Relaxed structures from a DFT study of Sb on Te's site at the perfect screw dislocation in CdTe (F-43m)

They can include metastable forms and reference structures, such as a clean host or a free molecule. Learned potentials proposed many of the starting structures, and made any amorphous part.

The defect in the dipole's cell (Cd288SbTe287, charge +1, net moment 0.6 μB), relaxed in r2SCAN:
576
Lattice="24.4714 -22.6404 2.3182 23.7863 22.6404 -2.3204 0 0 18.5481" pbc="T T T"
Cd 33.034 11.84 -0.905
Cd 30.354 8.061 -0.777
Cd 16.933 11.736 -0.837
Te 16.928 14.571 -0.781
Te 22.302 10.821 -0.66
Te 30.354 10.898 -0.724
Te 27.682 7.102 -0.648
Cd 22.3 7.983 -0.644
Cd 24.973 11.786 -0.623
Te 24.961 14.622 -0.484
Cd 19.594 15.519 -0.542
Cd 27.631 15.589 -0.53
Te 27.572 18.42 -0.251
Te 19.535 18.345 -0.237
Cd 22.194 19.321 -0.176
Te 2.273 -0.471 0.214
Cd 45.132 0.422 0.308
Cd 4.93 0.508 0.272
Cd 30.592 -3.239 0.352
Te 42.471 -0.56 0.439
Cd 14.457 -3.305 0.486
Te 10.3 -0.439 0.504
Te 4.891 3.334 0.544
Te 36.05 -4.146 0.596
Cd 39.635 4.225 0.66
Cd 7.557 4.287 0.749
Te 7.561 7.122 0.806
Cd 36.044 -6.981 0.917
Cd 37.008 0.457 0.903
Sb 37.026 3.218 1.026
Te 39.74 7.056 0.967
Cd 10.245 8.024 1.084
Cd 12.911 11.818 1.14
Te 12.944 3.248 1.294
Te 15.604 7.026 1.348
Cd 34.39 8.025 1.27
Cd 11.916 -6.965 1.399
Cd 12.92 0.412 1.405
Te 34.372 10.87 1.387
Cd 15.627 4.185 1.54
Te 31.703 7.118 1.525
Te 18.282 10.798 1.492
Te 9.246 -7.957 1.601
Cd 31.728 4.284 1.618
Cd 18.283 7.96 1.555
Cd 28.999 11.825 1.609
Te 11.934 -4.128 1.72
Te 20.998 3.258 1.744
Te 23.656 7.06 1.68
Cd 26.327 8.026 1.672
Te 26.327 10.863 1.689
Cd 20.954 11.749 1.656
Cd 38.572 -3.31 1.808
Te 29.055 3.332 1.786
Cd 23.668 4.225 1.814
Te 20.943 14.585 1.773
Te 28.99 14.662 1.77
Cd 23.61 15.552 1.845
Te 18.361 -0.556 1.867
Te 34.419 -0.49 1.855
Cd 6.449 -3.239 1.968
Cd 21.022 0.425 2
Te 26.417 -0.47 2.103
Cd 29.076 0.504 2.057
Te 23.548 18.38 2.124
Cd 26.211 19.356 2.092
Te 23.897 -4.256 2.503
Cd 18.53 -3.343 2.531
Cd 26.561 -3.285 2.54
Te 46.509 -0.509 2.596
Te 6.28 -0.447 2.573
Cd 0.914 0.466 2.552
Te 31.935 -4.212 2.71
Cd 23.983 -18.418 2.824
Cd 23.956 -7.085 2.789
Te 15.875 -4.292 2.811
Cd 34.584 -3.223 2.804
Cd 41.045 0.37 2.79
Cd 8.926 0.532 2.826
Te 21.312 -19.385 2.887
Te 21.289 -8.048 2.859
Te 29.325 -7.987 2.866
Cd 43.683 4.176 2.877
Te 23.985 -15.582 2.957
Cd 26.656 -14.618 2.971
Te 26.661 -11.78 2.95
Cd 21.3 -10.884 2.98
Cd 29.333 -10.824 3.034
Cd 32.003 -7.05 3.012
Te 40.989 3.224 2.992
Cd 18.633 -14.661 3.074
Te 18.626 -11.826 3.144
Cd 15.921 -7.115 3.107
Te 38.409 -0.663 3.089
Te 8.916 3.355 3.079
Te 34.71 -11.774 3.254
Te 37.38 -7.981 3.28
Cd 35.737 4.181 3.312
Cd 38.373 8.002 3.31
Te 11.589 7.057 3.427
Cd 13.256 -10.811 3.502
Te 14.252 10.839 3.485
Cd 11.591 4.214 3.579
Te 35.71 7.045 3.559
Cd 14.265 7.998 3.644
Te 13.252 -7.97 3.675
Cd 33.034 11.841 3.728
Cd 40.046 -7.114 3.842
Cd 16.933 11.741 3.797
Te 16.927 14.578 3.849
Cd 7.881 -7.029 3.946
Te 14.313 -0.653 3.851
Te 16.963 3.212 3.886
Te 33.056 3.355 3.932
Te 19.63 7.018 3.887
Cd 30.353 8.058 3.855
Te 30.354 10.896 3.912
Cd 19.634 4.178 4.045
Te 27.68 7.1 3.988
Cd 22.301 7.981 3.993
Te 22.303 10.82 3.977
Cd 24.974 11.785 4.013
Te 39.994 -4.288 4.127
Cd 16.958 0.364 4.139
Cd 33.054 0.531 4.143
Te 25.023 3.298 4.143
Cd 27.692 4.266 4.098
Cd 19.594 15.525 4.092
Cd 27.631 15.589 4.106
Te 7.816 -4.189 4.248
Cd 10.46 -3.18 4.17
Te 24.962 14.622 4.153
Te 22.394 -0.507 4.346
Cd 42.649 -3.335 4.407
Te 30.41 -0.457 4.395
Cd 25.056 0.468 4.4
Te 19.533 18.353 4.392
Te 27.572 18.42 4.386
Cd 22.194 19.325 4.458
Cd 22.541 -3.318 4.804
Te 2.273 -0.472 4.849
Te 19.883 -4.292 4.864
Te 27.914 -4.226 4.885
Cd 45.133 0.427 4.937
Cd 4.93 0.507 4.908
Cd 30.579 -3.25 4.991
Te 25.342 -19.344 5.129
Te 25.301 -8.021 5.119
Cd 14.457 -3.306 5.123
Te 42.466 -0.546 5.057
Te 10.301 -0.439 5.141
Cd 28.009 -18.375 5.183
Cd 19.938 -7.119 5.175
Cd 27.971 -7.057 5.168
Te 36.058 -4.147 5.242
Te 4.891 3.334 5.178
Te 28.009 -15.54 5.292
Cd 22.628 -14.664 5.281
Te 22.638 -11.824 5.297
Cd 25.309 -10.859 5.264
Te 19.954 -15.625 5.383
Cd 30.682 -14.585 5.431
Te 30.689 -11.747 5.366
Te 17.271 -8.061 5.417
Te 33.371 -7.969 5.357
Cd 39.725 4.182 5.389
Cd 7.557 4.286 5.386
Te 7.56 7.121 5.443
Cd 17.272 -10.898 5.475
Cd 33.371 -10.811 5.55
Cd 36.042 -6.982 5.56
Cd 37.043 0.423 5.551
Te 39.724 7.025 5.599
Te 37.046 3.256 5.666
Cd 10.245 8.022 5.721
Te 14.592 -11.796 5.79
Cd 12.911 11.814 5.777
Te 12.946 3.248 5.932
Cd 34.375 8.038 5.883
Cd 11.915 -6.965 6.037
Cd 12.921 0.412 6.042
Te 15.606 7.026 5.985
Te 34.366 10.879 6.028
Te 18.282 10.799 6.125
Te 9.245 -7.957 6.238
Cd 15.629 4.185 6.179
Cd 31.683 4.29 6.241
Te 31.692 7.125 6.167
Cd 18.284 7.961 6.191
Cd 29 11.824 6.244
Te 23.656 7.059 6.318
Cd 26.327 8.024 6.309
Te 26.327 10.862 6.326
Cd 20.954 11.751 6.292
Te 11.933 -4.129 6.358
Te 20.997 3.256 6.383
Te 29.022 3.329 6.43
Te 20.942 14.587 6.407
Te 28.99 14.662 6.407
Cd 38.586 -3.311 6.46
Te 18.36 -0.558 6.505
Te 34.429 -0.446 6.468
Cd 23.667 4.224 6.452
Cd 23.609 15.553 6.481
Cd 6.449 -3.239 6.604
Cd 21.021 0.423 6.637
Te 26.406 -0.475 6.742
Cd 29.064 0.503 6.693
Cd 26.21 19.357 6.728
Te 23.546 18.383 6.758
Te 23.891 -4.261 7.141
Cd 18.529 -3.344 7.168
Cd 26.553 -3.289 7.178
Te 46.508 -0.504 7.226
Te 6.279 -0.447 7.21
Cd 0.914 0.47 7.186
Te 31.946 -4.198 7.345
Cd 23.967 -18.418 7.447
Cd 23.95 -7.091 7.426
Te 15.874 -4.294 7.447
Cd 34.59 -3.185 7.429
Cd 41.08 0.363 7.436
Te 21.289 -19.38 7.494
Te 21.284 -8.056 7.496
Te 29.33 -7.983 7.504
Cd 8.926 0.531 7.463
Te 23.983 -15.582 7.593
Cd 26.655 -14.618 7.607
Te 26.662 -11.78 7.587
Cd 21.292 -10.892 7.617
Cd 32.009 -7.038 7.649
Cd 18.612 -14.678 7.716
Cd 29.335 -10.82 7.671
Cd 15.92 -7.117 7.744
Te 38.438 -0.661 7.73
Te 41.077 3.212 7.674
Te 8.916 3.355 7.715
Te 18.62 -11.84 7.781
Te 34.709 -11.776 7.891
Te 37.381 -7.985 7.919
Cd 38.392 8.001 7.942
Cd 35.712 4.223 8.017
Cd 13.254 -10.814 8.135
Te 11.588 7.056 8.064
Te 14.252 10.837 8.123
Cd 11.591 4.214 8.216
Te 35.715 7.064 8.177
Te 13.252 -7.973 8.312
Cd 14.264 7.996 8.28
Cd 16.934 11.735 8.434
Cd 33.031 11.845 8.368
Cd 40.05 -7.124 8.481
Te 14.314 -0.653 8.489
Te 16.966 3.212 8.525
Te 33.046 3.354 8.545
Te 19.631 7.018 8.524
Cd 30.347 8.064 8.495
Te 16.93 14.57 8.488
Cd 7.881 -7.03 8.583
Te 27.677 7.102 8.63
Cd 22.303 7.981 8.631
Te 22.303 10.82 8.613
Te 30.352 10.901 8.552
Cd 19.638 4.179 8.686
Cd 27.68 4.268 8.747
Cd 24.975 11.785 8.651
Cd 19.597 15.518 8.731
Cd 27.631 15.589 8.744
Te 40.003 -4.302 8.77
Cd 10.46 -3.181 8.808
Cd 16.959 0.364 8.777
Cd 33.061 0.529 8.78
Te 25.016 3.296 8.787
Te 24.961 14.622 8.789
Te 7.815 -4.189 8.886
Cd 42.658 -3.348 9.049
Te 22.391 -0.508 8.985
Te 30.415 -0.453 9.026
Cd 25.053 0.466 9.04
Te 19.539 18.344 9.034
Te 27.57 18.421 9.023
Cd 22.198 19.322 9.097
Cd 22.539 -3.319 9.441
Te 19.881 -4.294 9.501
Te 27.916 -4.223 9.52
Te 2.272 -0.469 9.484
Cd 4.93 0.509 9.544
Cd 30.581 -3.245 9.625
Cd 45.146 0.424 9.579
Te 42.485 -0.561 9.703
Te 25.336 -19.34 9.752
Cd 28.006 -18.374 9.814
Te 25.303 -8.018 9.755
Cd 19.937 -7.12 9.811
Cd 27.972 -7.054 9.804
Cd 14.457 -3.306 9.76
Te 10.3 -0.44 9.778
Te 4.889 3.336 9.811
Cd 19.961 -18.459 9.85
Te 28.009 -15.539 9.927
Cd 22.633 -14.657 9.919
Te 22.641 -11.818 9.933
Cd 25.311 -10.855 9.9
Te 36.062 -4.138 9.87
Te 19.962 -15.62 10.019
Te 30.691 -11.745 10.003
Te 33.374 -7.964 9.993
Cd 39.757 4.19 10.025
Cd 7.555 4.287 10.02
Cd 30.682 -14.583 10.067
Cd 17.274 -10.899 10.111
Te 17.271 -8.063 10.054
Te 7.56 7.122 10.079
Cd 33.372 -10.807 10.186
Cd 36.044 -6.974 10.193
Cd 37.052 0.406 10.179
Te 39.733 7.029 10.237
Te 37.079 3.242 10.288
Te 14.593 -11.797 10.425
Cd 10.245 8.024 10.357
Cd 12.911 11.816 10.413
Cd 34.379 8.035 10.517
Te 12.945 3.247 10.569
Te 15.605 7.025 10.622
Cd 11.916 -6.965 10.673
Cd 12.92 0.411 10.678
Te 34.37 10.875 10.662
Cd 15.627 4.184 10.814
Te 31.698 7.125 10.802
Cd 18.283 7.959 10.828
Te 18.282 10.797 10.764
Te 9.245 -7.953 10.877
Cd 31.696 4.292 10.873
Cd 20.954 11.749 10.929
Cd 28.999 11.824 10.886
Te 11.934 -4.129 10.995
Te 21.003 3.258 11.025
Te 23.658 7.059 10.958
Cd 26.329 8.025 10.953
Te 26.327 10.862 10.965
Te 20.943 14.584 11.047
Te 28.989 14.662 11.045
Cd 38.591 -3.315 11.095
Te 18.362 -0.557 11.143
Te 34.436 -0.448 11.099
Te 29.035 3.331 11.068
Cd 23.675 4.224 11.102
Cd 23.609 15.552 11.119
Cd 6.447 -3.238 11.242
Cd 21.023 0.425 11.277
Cd 29.071 0.503 11.328
Te 26.412 -0.472 11.379
Te 23.546 18.381 11.4
Cd 26.209 19.357 11.367
Te 23.894 -4.259 11.778
Cd 18.529 -3.344 11.805
Cd 26.557 -3.286 11.814
Te 6.277 -0.446 11.847
Cd 0.92 0.469 11.825
Te 46.516 -0.508 11.869
Te 31.949 -4.195 11.979
Te 21.331 -19.383 12.145
Cd 23.999 -18.413 12.09
Te 21.286 -8.053 12.133
Te 29.332 -7.979 12.14
Cd 23.952 -7.088 12.063
Te 15.875 -4.294 12.085
Cd 34.597 -3.192 12.065
Cd 41.093 0.359 12.072
Cd 8.924 0.532 12.099
Te 23.99 -15.578 12.23
Cd 26.66 -14.613 12.244
Te 26.665 -11.775 12.224
Cd 21.294 -10.889 12.254
Cd 29.338 -10.817 12.308
Cd 32.01 -7.035 12.285
Te 41.103 3.208 12.305
Cd 18.624 -14.676 12.353
Te 18.622 -11.838 12.418
Cd 15.921 -7.116 12.38
Te 38.45 -0.664 12.361
Te 8.914 3.356 12.351
Te 34.709 -11.774 12.527
Te 37.381 -7.983 12.553
Cd 35.724 4.223 12.625
Cd 38.403 8.005 12.582
Te 11.587 7.057 12.7
Cd 13.257 -10.815 12.77
Te 35.726 7.061 12.808
Te 14.252 10.837 12.759
Te 13.253 -7.974 12.948
Cd 11.588 4.214 12.851
Cd 14.263 7.996 12.916
Cd 33.033 11.843 13.003
Cd 40.051 -7.13 13.118
Te 14.313 -0.653 13.126
Cd 30.358 8.057 13.137
Cd 16.933 11.734 13.072
Te 16.929 14.569 13.127
Cd 7.88 -7.028 13.221
Te 16.963 3.212 13.161
Te 33.066 3.35 13.177
Te 19.629 7.019 13.161
Te 30.355 10.895 13.191
Cd 19.634 4.18 13.321
Te 27.686 7.1 13.27
Cd 22.3 7.983 13.268
Te 22.302 10.821 13.251
Cd 24.972 11.787 13.288
Te 40.009 -4.308 13.403
Cd 10.46 -3.179 13.443
Cd 16.958 0.364 13.414
Cd 33.071 0.523 13.416
Te 25.044 3.302 13.431
Cd 27.718 4.266 13.399
Te 24.961 14.623 13.427
Cd 19.595 15.519 13.369
Cd 27.63 15.59 13.381
Te 7.815 -4.188 13.523
Te 22.399 -0.503 13.623
Cd 42.661 -3.348 13.687
Te 30.422 -0.451 13.662
Cd 25.062 0.471 13.679
Te 19.535 18.344 13.677
Te 27.571 18.421 13.66
Cd 22.193 19.321 13.737
Te 19.885 -4.29 14.138
Cd 22.544 -3.315 14.079
Te 2.272 -0.47 14.125
Te 27.92 -4.22 14.157
Cd 45.148 0.424 14.217
Cd 4.93 0.508 14.183
Cd 30.585 -3.245 14.261
Te 42.49 -0.562 14.345
Te 25.351 -19.341 14.398
Te 25.305 -8.015 14.392
Cd 19.94 -7.116 14.448
Cd 27.975 -7.052 14.44
Cd 14.458 -3.305 14.396
Te 10.299 -0.438 14.414
Cd 19.982 -18.456 14.485
Cd 28.018 -18.372 14.454
Cd 25.314 -10.852 14.537
Te 36.066 -4.138 14.504
Te 4.891 3.335 14.454
Te 28.013 -15.537 14.565
Cd 22.64 -14.654 14.556
Te 22.644 -11.815 14.57
Te 30.692 -11.743 14.64
Te 33.373 -7.963 14.629
Te 19.97 -15.617 14.657
Cd 30.685 -14.581 14.704
Cd 17.277 -10.895 14.747
Te 17.273 -8.059 14.69
Cd 39.797 4.19 14.654
Cd 7.556 4.287 14.66
Te 7.56 7.122 14.717
Cd 33.373 -10.806 14.823
Cd 36.044 -6.973 14.828
Cd 37.072 0.387 14.821
Te 37.116 3.23 14.882
Te 39.737 7.031 14.877
Cd 10.245 8.023 14.994
Cd 12.91 11.815 15.049
Te 14.597 -11.795 15.061
Cd 34.389 8.04 15.147
Te 12.943 3.248 15.205
Cd 11.916 -6.964 15.307
Cd 12.92 0.412 15.315
Te 15.604 7.026 15.259
Te 34.375 10.879 15.299
Te 31.714 7.118 15.446
Te 18.28 10.798 15.403
Te 9.246 -7.955 15.513
Cd 15.626 4.185 15.451
Cd 31.769 4.286 15.539
Cd 18.282 7.961 15.466
Cd 28.999 11.826 15.521
Te 11.933 -4.128 15.631
Te 23.656 7.061 15.592
Cd 26.326 8.028 15.586
Te 26.326 10.864 15.6
Cd 20.953 11.749 15.567
Cd 38.606 -3.306 15.72
Te 34.445 -0.44 15.74
Te 21.001 3.259 15.657
Te 29.091 3.337 15.721
Cd 23.67 4.226 15.729
Te 20.942 14.584 15.685
Te 28.99 14.663 15.681
Te 18.362 -0.555 15.779
Cd 23.608 15.552 15.756
Cd 6.449 -3.238 15.879
Cd 21.023 0.426 15.912
Te 26.425 -0.465 16.017
Cd 29.085 0.506 15.969
Te 23.547 18.38 16.036
Cd 26.21 19.356 16.004
Te 23.899 -4.253 16.415
Cd 18.531 -3.342 16.442
Cd 26.563 -3.281 16.452
Te 46.511 -0.508 16.512
Te 6.279 -0.447 16.485
Cd 0.915 0.468 16.465
Te 31.952 -4.193 16.616
Cd 24.003 -18.413 16.73
Cd 23.955 -7.083 16.699
Te 15.876 -4.29 16.721
Cd 34.599 -3.186 16.693
Cd 41.078 0.358 16.705
Cd 8.925 0.532 16.737
Te 21.336 -19.383 16.788
Te 21.289 -8.049 16.769
Te 29.334 -7.977 16.777
Te 23.994 -15.577 16.867
Cd 26.663 -14.612 16.881
Te 26.667 -11.774 16.861
Cd 21.298 -10.885 16.891
Cd 29.339 -10.815 16.945
Cd 32.012 -7.033 16.922
Cd 18.626 -14.671 16.989
Cd 15.923 -7.113 17.016
Te 38.452 -0.69 17.002
Te 41.098 3.209 16.953
Te 8.915 3.355 16.99
Te 18.626 -11.833 17.054
Te 34.709 -11.776 17.164
Te 37.38 -7.985 17.188
Cd 35.836 4.26 17.208
Cd 38.414 8.03 17.221
Te 11.588 7.057 17.338
Cd 13.26 -10.807 17.404
Te 14.251 10.839 17.396
Cd 11.589 4.214 17.49
Te 35.737 7.083 17.451
Te 13.254 -7.967 17.583
Cd 14.263 7.997 17.554
Cd 40.049 -7.131 17.757
Te 14.313 -0.652 17.762
Te 16.963 3.213 17.797
Te 19.629 7.019 17.798
Cd 7.881 -7.029 17.858
Te 33.165 3.356 17.858
Te 40 -4.311 18.046
Cd 19.633 4.18 17.956
Cd 27.701 4.268 18.018
Cd 10.461 -3.18 18.081
Cd 16.958 0.364 18.05
Cd 33.094 0.521 18.074
Te 25.032 3.301 18.057
Te 7.816 -4.189 18.16
Cd 42.648 -3.347 18.328
Te 22.398 -0.503 18.258
Te 30.437 -0.441 18.303
Cd 25.061 0.471 18.313
Cd 22.545 -3.315 18.715
Te 19.886 -4.288 18.774
Te 27.925 -4.215 18.794
Te 25.344 -19.342 19.044
Te 25.307 -8.013 19.028
Cd 19.978 -18.456 19.123
Cd 28.011 -18.374 19.095
Cd 19.943 -7.113 19.085
Cd 27.976 -7.048 19.077
Te 28.011 -15.539 19.203
Cd 22.641 -14.653 19.19
Te 22.645 -11.814 19.207
Cd 25.315 -10.851 19.173
Te 19.97 -15.616 19.292
Cd 30.684 -14.584 19.342
Te 30.691 -11.746 19.277
Te 17.275 -8.052 19.327
Te 33.372 -7.967 19.266
Cd 17.283 -10.887 19.383
Cd 33.372 -10.809 19.46
Te 14.599 -11.774 19.697
